Relaxed surfaces of Li6Ta7N14 (R-3)

Miller indices refer to the conventional cell with roughly a = 8.1 Å, c = 15.2 Å. A slab's termination, or an adsorbate's site, needn't be the most stable one. Unless it was free, the lattice is the bulk crystal's, which may come from another functional.

A (0001) slab (12 Li, 28 N and 14 Ta atoms), relaxed in r2SCAN:
54
Lattice="8.1774 0 0 -4.0887 7.0818 0 0 0 24.9938" pbc="T T F"
Li 5.17 0.955 7.85
Li 4.651 4.034 7.845
Li 1.702 5.051 7.885
N 5.774 2.659 8.827
N -2.934 5.655 8.831
N 3.557 0.67 8.907
N 0.591 1.688 8.868
N 2.918 3.737 8.871
N 0.052 4.722 8.944
N 2.256 6.718 8.86
Ta 1.773 0.263 9.675
Ta 7.051 1.311 9.824
Ta -1.674 4.343 9.92
Ta 1.18 3.319 9.962
Ta 4.059 2.335 10.076
Ta 3.517 5.397 10.071
Ta 0.561 6.378 10.177
N 0.008 0.002 10.995
N -0.61 2.969 10.991
N -1.238 6.07 11.006
N 5.251 1.011 11.121
N 2.33 2.018 11.071
N 4.684 4.038 11.08
N 1.797 5.052 11.107
Li 0.64 1.623 12.385
Li 5.886 2.666 12.429
Li -2.78 5.705 12.421
Li 3.448 0.738 12.609
Li 2.78 3.737 12.573
Li 2.292 6.776 12.565
N 1.759 0.342 13.922
N 7.015 1.35 13.873
N -1.797 4.391 13.886
N 3.493 5.404 13.913
N 4.08 2.359 13.999
N 1.238 3.372 13.988
N 0.61 6.473 14.002
Ta -0.561 3.064 14.817
Ta 0.03 0.026 14.917
Ta 4.661 4.046 14.923
Ta -1.18 6.124 15.032
Ta 1.674 5.1 15.074
Ta 5.215 1.049 15.17
Ta 2.316 2.098 15.318
N -0.052 4.72 16.05
N 3.498 0.672 16.126
N 0.532 1.691 16.087
N 5.921 2.725 16.134
N -2.918 5.706 16.123
N 2.934 3.787 16.162
N 2.403 6.783 16.167
Li 7.096 1.406 17.144
Li -1.702 4.392 17.109
Li 3.526 5.408 17.149

A (0001) slab with O added as an adsorbate (12 Li, 28 N, 1 O and 14 Ta atoms), relaxed in r2SCAN with the first 30 atoms held:
55
Lattice="8.1774 0 0 -4.0887 7.0818 0 0 0 24.9938" pbc="T T F"
Li 5.17 0.955 6.6
Li 4.651 4.034 6.595
Li 1.702 5.051 6.635
N 0.591 1.688 7.618
N 5.774 2.659 7.577
N 2.918 3.737 7.621
N -2.934 5.655 7.581
N 2.256 6.718 7.61
N 3.557 0.67 7.657
N 0.052 4.722 7.694
Ta 1.773 0.263 8.425
Ta 7.051 1.311 8.574
Ta 1.18 3.319 8.712
Ta -1.674 4.343 8.67
Ta 4.059 2.335 8.826
Ta 3.517 5.397 8.821
Ta 0.561 6.378 8.927
N 0.008 0.002 9.745
N -0.61 2.969 9.741
N 2.33 2.018 9.821
N 4.684 4.038 9.83
N -1.238 6.07 9.756
N 5.251 1.011 9.871
N 1.797 5.052 9.857
Li 0.64 1.623 11.135
Li 5.886 2.666 11.179
Li -2.78 5.705 11.171
Li 2.78 3.737 11.323
Li 2.292 6.776 11.315
Li 3.448 0.738 11.359
N 1.774 0.322 12.736
N 7.019 1.331 12.676
N -1.792 4.399 12.714
N 3.547 5.385 12.729
N 4.11 2.34 12.787
N 1.255 3.345 12.779
N 0.648 6.458 12.782
Ta -0.01 0.032 13.625
Ta -0.53 3.067 13.636
Ta 4.659 3.916 13.698
Ta -1.053 6.091 13.683
Ta 1.734 5.009 13.855
Ta 5.268 0.993 14.066
Ta 2.313 2.008 14.146
N -0.009 4.701 14.828
N 3.517 0.618 14.92
N 0.546 1.674 14.886
N 5.92 2.716 14.938
N 2.959 3.754 14.947
N -2.875 5.77 15.037
N 2.434 6.775 14.976
Li 7.173 1.361 15.99
Li -1.596 4.383 16.001
Li 3.338 5.347 16.13
O -2.975 5.676 16.36

A (0001) slab with O added as an adsorbate (12 Li, 28 N, 1 O and 14 Ta atoms), relaxed in r2SCAN with the first 30 atoms held:
55
Lattice="8.1774 0 0 -4.0887 7.0818 0 0 0 24.9938" pbc="T T F"
Li 5.17 0.955 6.6
Li 4.651 4.034 6.595
Li 1.702 5.051 6.635
N 0.591 1.688 7.618
N 5.774 2.659 7.577
N 2.918 3.737 7.621
N -2.934 5.655 7.581
N 2.256 6.718 7.61
N 3.557 0.67 7.657
N 0.052 4.722 7.694
Ta 1.773 0.263 8.425
Ta 7.051 1.311 8.574
Ta 1.18 3.319 8.712
Ta -1.674 4.343 8.67
Ta 4.059 2.335 8.826
Ta 3.517 5.397 8.821
Ta 0.561 6.378 8.927
N 0.008 0.002 9.745
N -0.61 2.969 9.741
N 2.33 2.018 9.821
N 4.684 4.038 9.83
N -1.238 6.07 9.756
N 5.251 1.011 9.871
N 1.797 5.052 9.857
Li 0.64 1.623 11.135
Li 5.886 2.666 11.179
Li -2.78 5.705 11.171
Li 2.78 3.737 11.323
Li 2.292 6.776 11.315
Li 3.448 0.738 11.359
N 6.991 1.352 12.64
N 1.79 0.355 12.747
N -1.778 4.39 12.66
N 3.506 5.403 12.713
N 4.077 2.332 12.819
N 1.28 3.33 12.825
N 0.607 6.475 12.796
Ta -1.164 5.985 13.641
Ta -0.464 3.052 13.658
Ta 5.389 1.068 13.754
Ta 4.647 3.98 13.77
Ta -3.973 7.017 13.758
Ta 1.731 5.113 13.896
Ta 2.314 2.075 14.202
N -0.05 4.704 14.82
N 0.495 1.68 14.88
N 5.896 2.701 14.917
N -2.888 5.713 14.909
N 2.417 6.766 14.945
N 3.568 0.573 15.037
N 2.971 3.824 14.963
Li 7.03 1.378 15.929
Li -1.682 4.408 15.887
O 3.018 1.238 16.021
Li 3.561 5.42 15.981
